Relaxed surfaces of Rb2V3O8 (P4bm)

Miller indices refer to the conventional cell with roughly a = 8.9 Å, c = 5.6 Å. A slab's termination, or an adsorbate's site, needn't be the most stable one. Unless it was free, the lattice is the bulk crystal's, which may come from another functional.

A (100) slab with H2O added as an adsorbate (H2O17Rb4V6, net moment 2 μB), relaxed in r2SCAN with the first 18 atoms held:
29
Lattice="5.6148 0 0 0 8.8844 0 0 0 25.8057" pbc="T T F"
O 2.14 3.753 6.81
Rb 5.575 5.509 7.766
V 2.617 3.137 8.233
O 4.248 3.191 8.351
O 2.008 1.425 8.483
V 2.624 0 9.432
O 4.222 0 9.432
O 2.022 4.442 9.432
O 2.06 7.174 10.183
V 2.668 5.631 10.621
O 4.299 5.599 10.588
Rb 0.004 2.938 10.936
O 2.06 0.751 11.142
O 2.06 5.194 12.163
Rb 0.004 7.38 12.369
V 2.668 1.189 12.685
O 4.299 1.157 12.717
O 2.06 2.732 13.123
O 2.01 0.035 13.879
V 2.271 4.479 13.906
O 3.778 4.379 14.49
O 1.631 6.138 14.608
O 4.164 7.343 14.741
H 0.635 2.762 14.764
H 5.348 4.031 14.804
O 0.655 3.699 15.016
V 2.564 7.596 14.995
O 2.295 7.896 16.597
Rb 5.484 6.493 16.851

A (100) slab with H2O added as an adsorbate (H2O17Rb4V6, net moment 2 μB), relaxed in r2SCAN with the first 18 atoms held:
29
Lattice="5.6148 0 0 0 8.8844 0 0 0 25.8057" pbc="T T F"
O 2.14 3.753 6.81
Rb 5.575 5.509 7.766
V 2.617 3.137 8.233
O 4.248 3.191 8.351
O 2.008 1.425 8.483
V 2.624 0 9.432
O 4.222 0 9.432
O 2.022 4.442 9.432
O 2.06 7.174 10.183
V 2.668 5.631 10.621
O 4.299 5.599 10.588
Rb 0.004 2.938 10.936
O 2.06 0.751 11.142
O 2.06 5.194 12.163
Rb 0.004 7.38 12.369
V 2.668 1.189 12.685
O 4.299 1.157 12.717
O 2.06 2.732 13.123
O 4.246 4.353 13.821
V 2.654 4.453 13.8
O 2.03 8.845 13.803
O 2.073 6.029 14.732
O 4.325 7.756 14.977
V 2.689 7.678 15.072
Rb 0.083 1.248 15.397
O 1.96 3.812 15.796
H 1.778 4.792 15.87
H 2.685 3.64 16.406
O 2.158 8.302 16.482

A (100) slab with H2O added as an adsorbate (H2O17Rb4V6, net moment 2 μB), relaxed in r2SCAN with the first 18 atoms held:
29
Lattice="5.6148 0 0 0 8.8844 0 0 0 25.8057" pbc="T T F"
O 2.14 3.753 6.81
Rb 5.575 5.509 7.766
V 2.617 3.137 8.233
O 4.248 3.191 8.351
O 2.008 1.425 8.483
V 2.624 0 9.432
O 4.222 0 9.432
O 2.022 4.442 9.432
O 2.06 7.174 10.183
V 2.668 5.631 10.621
O 4.299 5.599 10.588
Rb 0.004 2.938 10.936
O 2.06 0.751 11.142
O 2.06 5.194 12.163
Rb 0.004 7.38 12.369
V 2.668 1.189 12.685
O 4.299 1.157 12.717
O 2.06 2.732 13.123
V 2.484 4.467 13.85
O 2.048 8.865 13.83
O 4.067 4.264 14.124
H 5.606 4.025 14.728
O 2.061 6.113 14.71
O 4.399 7.682 14.898
V 2.763 7.696 15.061
O 0.874 4.004 15.196
H 0.919 4.894 15.598
Rb 0.098 1.042 15.731
O 2.322 8.319 16.507
